Relaxed structures from a DFT study of a 4-layer stack of MoS2 in AbA BcB CaC AbA stacking; sites lettered from the bottom, anions in capitals

They can include metastable forms, forms that only their symmetry keeps from distorting, and reference structures, such as a clean host or a free molecule. Many lattices were held, and may come from another functional.

A free-standing sheet (4 Mo and 8 S atoms), relaxed in optB86b-vdW:
12
Lattice="2.7376 -1.5805 0 2.7376 1.5805 0 0 0 37" pbc="T T F"
S 0 0 7.658
Mo 1.825 0 9.229
S 0 0 10.802
S 1.825 0 13.838
Mo 3.65 0 15.41
S 1.825 0 16.983
S 3.65 0 20.018
Mo 0 0 21.589
S 3.65 0 23.162
S 0 0 26.199
Mo 1.825 0 27.771
S 0 0 29.343
